Relaxed surfaces of La11S8Se8 (P-4)

Miller indices refer to the conventional cell with roughly a = 8.9 Å, c = 8.9 Å. A slab's termination, or an adsorbate's site, needn't be the most stable one. Unless it was free, the lattice is the bulk crystal's, which may come from another functional.

A (121) slab (22 La, 16 S and 16 Se atoms), relaxed in RPBE with the first 20 atoms held:
54
Lattice="12.7587 0 0 -0.1217 15.6505 0 0 0 23.1428" pbc="T T F"
La 2.869 13.184 10.435
La 7.925 1.272 10.471
La 7.932 9.154 10.511
La 3.327 5.215 10.647
S 5.479 2.944 10.819
S 5.561 7.121 10.928
Se 5.446 14.762 10.893
Se 5.485 10.933 10.961
S 10.885 1.551 11.515
Se -0.01 5.463 11.492
Se 10.991 9.471 11.481
S 8.729 4.091 11.628
S 0.099 13.288 11.587
Se 2.313 8.089 11.704
Se 8.724 12.005 11.792
S 2.529 0.308 11.863
La 0.713 2.446 12.616
La 10.392 14.433 12.61
La 10.072 6.429 12.824
La 0.669 10.422 13.063
S 6.634 7.98 8.041
Se 8.621 2.964 8.124
S 2.9 14.541 8.111
Se 2.397 6.597 8.179
S 8.962 10.934 8.346
La 4.183 8.759 9.078
Se 1.277 10.659 9.246
La 7.311 5.439 9.273
La 3.434 1.22 9.363
La 7.324 12.867 9.363
Se 9.978 6.674 9.489
La 0.121 7.87 9.642
S 1.331 2.987 9.695
La 11.049 3.744 9.678
La 11.182 11.953 9.683
S 9.465 14.58 9.695
La 4.699 1.584 13.244
S 7.901 8.143 13.275
S 2.993 3.997 13.417
Se 3.195 11.894 13.434
La 4.971 9.075 13.502
Se 7.755 0.337 13.558
La 5.898 13.277 13.606
La 9.801 2.447 13.932
La 1.385 14.249 14.122
La 1.265 6.473 14.182
La 9.591 10.334 14.217
S 11.805 8.315 14.492
S 11.697 12.268 14.539
Se 12.075 0.548 14.62
Se 11.6 4.522 14.726
Se 6.808 11.026 15.144
S 3.045 8.247 15.213
Se 4.076 15.118 15.171

A (121) slab (22 La, 16 S and 16 Se atoms), relaxed in RPBE with the first 30 atoms held:
54
Lattice="12.7587 0 0 -0.1217 15.6505 0 0 0 23.1428" pbc="T T F"
S 3.045 8.247 6.68
Se 6.808 11.026 6.749
Se 4.076 15.118 6.722
Se 11.6 4.522 7.167
Se 12.075 0.548 7.273
S 11.805 8.315 7.401
S 11.697 12.268 7.353
La 1.265 6.473 7.71
La 9.591 10.334 7.676
La 1.385 14.249 7.771
La 9.801 2.447 7.961
Se 7.755 0.337 8.335
La 5.898 13.277 8.287
La 4.971 9.075 8.391
S 2.993 3.997 8.476
Se 3.195 11.894 8.459
La 4.699 1.584 8.649
S 7.901 8.143 8.617
La 0.669 10.422 8.829
La 10.072 6.429 9.068
La 0.713 2.446 9.277
La 10.392 14.433 9.283
S 2.529 0.308 10.03
Se 8.724 12.005 10.101
Se 2.313 8.089 10.189
S 8.729 4.091 10.265
S 0.099 13.288 10.306
S 10.885 1.551 10.378
Se -0.01 5.463 10.401
Se 10.991 9.471 10.411
S 5.392 6.803 10.78
Se 5.509 14.882 11.085
La 3.048 5.064 11.177
Se 5.403 10.866 11.278
La 7.979 1.337 11.409
S 5.308 2.988 11.507
La 2.768 12.939 11.535
La 8.08 9.071 11.654
S 1.218 2.879 12.222
La 11.07 3.724 12.244
La 11.169 11.988 12.203
S 9.488 14.598 12.203
La 0.068 7.864 12.267
Se 9.927 6.637 12.376
La 7.167 5.265 12.515
La 7.321 12.912 12.533
La 3.344 1.092 12.59
La 4.169 8.509 12.738
Se 1.187 10.616 12.714
S 8.969 10.957 13.616
Se 2.248 6.512 13.723
Se 8.68 2.945 13.787
S 6.621 7.769 13.799
S 2.814 14.379 13.792

A (121) slab with N added as an adsorbate (22 La, 1 N, 16 S and 16 Se atoms), relaxed in RPBE with the first 32 atoms held:
55
Lattice="12.7587 0 0 -0.1217 15.6505 0 0 0 23.1428" pbc="T T F"
S 6.634 7.98 6.791
Se 8.621 2.964 6.874
Se 2.397 6.597 6.929
S 2.9 14.541 6.861
S 8.962 10.934 7.096
La 4.183 8.759 7.828
La 7.311 5.439 8.023
Se 1.277 10.659 7.996
La 3.434 1.22 8.113
La 7.324 12.867 8.113
Se 9.978 6.674 8.239
S 1.331 2.987 8.445
La 11.049 3.744 8.428
La 0.121 7.87 8.392
La 11.182 11.953 8.433
S 9.465 14.58 8.445
La 7.925 1.272 9.221
La 2.869 13.184 9.185
La 7.932 9.154 9.261
La 3.327 5.215 9.397
S 5.479 2.944 9.569
Se 5.446 14.762 9.643
S 5.561 7.121 9.678
Se 5.485 10.933 9.711
Se -0.01 5.463 10.242
Se 10.991 9.471 10.231
S 10.885 1.551 10.265
S 0.099 13.288 10.337
S 8.729 4.091 10.378
Se 2.313 8.089 10.454
Se 8.724 12.005 10.542
S 2.529 0.308 10.613
La 0.722 2.548 11.324
La 10.505 14.382 11.445
La 10.27 6.56 11.507
La 0.48 10.527 11.873
S 7.934 8.116 12
La 4.751 1.461 12.072
S 2.984 4.059 12.105
Se 3.116 11.852 12.242
Se 7.81 0.35 12.336
La 5.005 9.025 12.268
La 5.762 13.377 12.426
La 9.818 2.515 12.649
La 1.383 6.48 12.954
La 9.433 10.348 13.016
La 1.822 14.469 13.001
N 4.237 14.974 13.15
Se 12.151 0.575 13.337
S 11.866 8.347 13.273
S 11.498 12.257 13.323
Se 11.66 4.546 13.438
Se 6.719 11.042 13.934
S 3.341 7.946 14.068
Se 3.773 0.414 14.645

A (121) slab with N added as an adsorbate (22 La, 1 N, 16 S and 16 Se atoms), relaxed in RPBE with the first 30 atoms held:
55
Lattice="12.7587 0 0 -0.1217 15.6505 0 0 0 23.1428" pbc="T T F"
S 3.045 8.247 6.68
Se 6.808 11.026 6.749
Se 4.076 15.118 6.722
Se 11.6 4.522 7.167
Se 12.075 0.548 7.273
S 11.805 8.315 7.401
S 11.697 12.268 7.353
La 1.265 6.473 7.71
La 9.591 10.334 7.676
La 1.385 14.249 7.771
La 9.801 2.447 7.961
Se 7.755 0.337 8.335
La 5.898 13.277 8.287
La 4.971 9.075 8.391
S 2.993 3.997 8.476
Se 3.195 11.894 8.459
La 4.699 1.584 8.649
S 7.901 8.143 8.617
La 0.669 10.422 8.829
La 10.072 6.429 9.068
La 0.713 2.446 9.277
La 10.392 14.433 9.283
S 2.529 0.308 10.03
Se 8.724 12.005 10.101
Se 2.313 8.089 10.189
S 8.729 4.091 10.265
S 0.099 13.288 10.306
S 10.885 1.551 10.378
Se -0.01 5.463 10.401
Se 10.991 9.471 10.411
S 5.32 6.722 10.813
Se 5.512 14.868 11.098
La 3.005 5.065 11.206
Se 5.426 10.858 11.301
La 7.955 1.326 11.426
S 5.3 2.961 11.497
La 2.809 12.912 11.549
La 8.291 9.208 11.963
S 1.208 2.843 12.217
S 9.498 14.643 12.193
La 11.067 3.728 12.254
La 0.038 7.918 12.31
La 11.1 11.957 12.307
Se 9.959 6.576 12.403
La 7.169 5.303 12.501
La 3.359 1.069 12.599
La 7.407 12.833 12.598
La 4.177 8.509 12.723
Se 1.267 10.608 12.665
N 8.883 11.255 13.256
Se 2.22 6.531 13.734
Se 8.665 2.943 13.779
S 6.617 7.769 13.84
S 2.8 14.37 13.799
S 9.935 10.156 14.116

A (121) slab with N added as an adsorbate (22 La, 1 N, 16 S and 16 Se atoms), relaxed in RPBE with the first 32 atoms held:
55
Lattice="12.7587 0 0 -0.1217 15.6505 0 0 0 23.1428" pbc="T T F"
S 6.634 7.98 6.791
Se 8.621 2.964 6.874
Se 2.397 6.597 6.929
S 2.9 14.541 6.861
S 8.962 10.934 7.096
La 4.183 8.759 7.828
La 7.311 5.439 8.023
Se 1.277 10.659 7.996
La 3.434 1.22 8.113
La 7.324 12.867 8.113
Se 9.978 6.674 8.239
S 1.331 2.987 8.445
La 11.049 3.744 8.428
La 0.121 7.87 8.392
La 11.182 11.953 8.433
S 9.465 14.58 8.445
La 7.925 1.272 9.221
La 2.869 13.184 9.185
La 7.932 9.154 9.261
La 3.327 5.215 9.397
S 5.479 2.944 9.569
Se 5.446 14.762 9.643
S 5.561 7.121 9.678
Se 5.485 10.933 9.711
Se -0.01 5.463 10.242
Se 10.991 9.471 10.231
S 10.885 1.551 10.265
S 0.099 13.288 10.337
S 8.729 4.091 10.378
Se 2.313 8.089 10.454
Se 8.724 12.005 10.542
S 2.529 0.308 10.613
La 0.689 2.533 11.356
La 10.493 14.386 11.39
La 10.237 6.465 11.501
N 7.44 1.492 11.717
La 0.536 10.422 11.827
La 5.026 1.533 11.98
S 7.953 8.096 11.982
S 2.998 4.023 12.111
La 5.001 8.897 12.24
Se 3.112 11.806 12.191
La 5.849 13.075 12.299
La 9.529 2.411 12.588
Se 7.849 15.511 12.675
La 1.465 14.28 12.88
La 1.333 6.4 12.964
La 9.525 10.301 12.987
Se 12.16 0.537 13.335
S 11.863 8.31 13.27
S 11.629 12.245 13.303
Se 11.585 4.438 13.366
Se 6.763 10.898 13.924
Se 4.135 15.043 13.869
S 3.334 7.847 14.05

A (121) slab (22 La, 16 S and 16 Se atoms), relaxed in RPBE with the first 32 atoms held:
54
Lattice="12.7587 0 0 -0.1217 15.6505 0 0 0 23.1428" pbc="T T F"
S 6.634 7.98 6.791
Se 8.621 2.964 6.874
Se 2.397 6.597 6.929
S 2.9 14.541 6.861
S 8.962 10.934 7.096
La 4.183 8.759 7.828
La 7.311 5.439 8.023
Se 1.277 10.659 7.996
La 3.434 1.22 8.113
La 7.324 12.867 8.113
Se 9.978 6.674 8.239
S 1.331 2.987 8.445
La 11.049 3.744 8.428
La 0.121 7.87 8.392
La 11.182 11.953 8.433
S 9.465 14.58 8.445
La 7.925 1.272 9.221
La 2.869 13.184 9.185
La 7.932 9.154 9.261
La 3.327 5.215 9.397
S 5.479 2.944 9.569
Se 5.446 14.762 9.643
S 5.561 7.121 9.678
Se 5.485 10.933 9.711
Se -0.01 5.463 10.242
Se 10.991 9.471 10.231
S 10.885 1.551 10.265
S 0.099 13.288 10.337
S 8.729 4.091 10.378
Se 2.313 8.089 10.454
Se 8.724 12.005 10.542
S 2.529 0.308 10.613
La 0.693 2.54 11.3
La 10.413 14.44 11.363
La 10.266 6.547 11.499
La 0.569 10.483 11.772
La 4.7 1.59 11.989
S 7.966 8.134 12.01
S 3.007 4.003 12.14
La 5.037 8.986 12.248
Se 3.158 11.869 12.211
Se 7.766 0.353 12.307
La 5.874 13.258 12.349
La 9.792 2.512 12.654
La 1.395 14.285 12.87
La 1.373 6.467 12.956
La 9.553 10.358 12.984
Se 12.092 0.592 13.34
S 11.909 8.363 13.256
S 11.645 12.302 13.289
Se 11.656 4.546 13.437
Se 6.801 11.02 13.903
Se 4.085 15.118 13.922
S 3.399 7.864 14.046
